Relaxed structures from a DFT study of gaseous SnCl3(StBu); name: (tert-butanethiolato)trichlorotin

They can include metastable forms and fragments. An ion may have rearranged or come apart. Learned potentials proposed many of the starting structures.

The neutral form of SnCl3(StBu) (4 C, 3 Cl, 9 H, 1 S and 1 Sn atoms, singlet), relaxed in ωB97X-D3(BJ):
18
pbc="F F F"
Sn -0.084 2.69 0.022
Cl 1.904 2.664 1.176
Cl 0.495 3.169 -2.147
Cl -1.293 4.483 0.776
C 0.466 -0.905 1.372
C -0.265 -0.622 0.059
C 0.722 -0.358 -1.078
C -1.191 -1.79 -0.304
S -1.425 0.802 0.294
H -0.248 -1.094 2.187
H 1.105 -1.796 1.255
H 1.108 -0.061 1.664
H 0.206 -0.06 -2.002
H 1.301 -1.274 -1.281
H 1.453 0.424 -0.814
H -1.947 -1.957 0.479
H -1.711 -1.605 -1.256
H -0.595 -2.711 -0.404

The cation of SnCl3(StBu) (4 C, 3 Cl, 9 H, 1 S and 1 Sn atoms, charge +1, doublet), relaxed in ωB97X-D3(BJ):
18
pbc="F F F"
Sn 0.038 2.882 -0.008
Cl 2.009 2.63 1.063
Cl 0.191 3.059 -2.251
Cl -1.323 4.399 0.949
C 0.409 -0.901 1.407
C -0.249 -0.635 0.033
C 0.787 -0.355 -1.055
C -1.206 -1.769 -0.355
S -1.308 0.811 0.365
H -0.335 -1.076 2.198
H 1.005 -1.822 1.296
H 1.087 -0.09 1.711
H 0.316 -0.063 -2.005
H 1.353 -1.282 -1.233
H 1.515 0.413 -0.753
H -1.97 -1.942 0.417
H -1.704 -1.567 -1.315
H -0.616 -2.692 -0.465

The anion of SnCl3(StBu) (4 C, 3 Cl, 9 H, 1 S and 1 Sn atoms, charge -1, doublet), relaxed in ωB97X-D3(BJ):
18
pbc="F F F"
Sn -2.29 1.542 -0.98
Cl -1.373 0.488 -3.103
Cl -3.804 -0.213 -0.357
Cl -3.343 3.463 0.211
C 1.318 -0.309 1.632
C 0.537 -0.079 0.329
C 1.516 0.203 -0.815
C -0.318 -1.311 0.021
S -0.504 1.401 0.663
H 0.633 -0.524 2.467
H 2.006 -1.164 1.512
H 1.913 0.58 1.898
H 0.978 0.395 -1.754
H 2.181 -0.667 -0.967
H 2.139 1.081 -0.583
H -1.065 -1.479 0.811
H -0.851 -1.203 -0.934
H 0.329 -2.204 -0.052

The neutral form of SnCl2(StBu) (4 C, 2 Cl, 9 H, 1 S and 1 Sn atoms, doublet), relaxed in ωB97X-D3(BJ):
17
pbc="F F F"
Sn -2.133 -0.567 -1.904
Cl -3.511 -0.907 -0.04
Cl -3.434 0.635 -3.414
C 1.889 0.737 0.074
C 0.46 0.181 0.087
C 0.493 -1.348 0.014
C -0.287 0.65 1.339
S -0.338 0.913 -1.409
H 2.441 0.393 -0.813
H 2.425 0.395 0.975
H 1.887 1.838 0.076
H 0.947 -1.695 -0.926
H -0.516 -1.782 0.109
H 1.089 -1.744 0.853
H -1.324 0.284 1.347
H -0.31 1.749 1.392
H 0.222 0.269 2.24

The cation of SnCl2(StBu) (4 C, 2 Cl, 9 H, 1 S and 1 Sn atoms, charge +1, singlet), relaxed in ωB97X-D3(BJ):
17
pbc="F F F"
Sn -2.308 0.044 -1.606
Cl -3.42 -1.272 -0.175
Cl -3.591 0.601 -3.351
C 1.922 0.715 0.088
C 0.497 0.143 0.089
C 0.511 -1.383 0.031
C -0.314 0.68 1.267
S -0.18 0.832 -1.512
H 2.502 0.361 -0.778
H 2.431 0.371 1.001
H 1.919 1.815 0.093
H 1.057 -1.749 -0.85
H -0.506 -1.807 0.026
H 1.015 -1.769 0.931
H -1.342 0.28 1.278
H -0.356 1.778 1.262
H 0.164 0.359 2.205

The anion of SnCl2(StBu) (4 C, 2 Cl, 9 H, 1 S and 1 Sn atoms, charge -1, singlet), relaxed in ωB97X-D3(BJ):
17
pbc="F F F"
Sn -2.489 2.031 -0.929
Cl -2.379 0.208 -2.592
Cl -3.799 0.727 0.709
C 1.05 -0.266 -1.191
C 0.454 0.129 0.165
C 1.562 0.169 1.227
C -0.624 -0.873 0.583
S -0.22 1.838 0.065
H 1.835 0.447 -1.49
H 0.272 -0.271 -1.967
H 1.497 -1.276 -1.132
H 1.149 0.444 2.21
H 2.043 -0.822 1.313
H 2.334 0.909 0.962
H -1.099 -0.571 1.528
H -0.172 -1.874 0.714
H -1.415 -0.949 -0.176
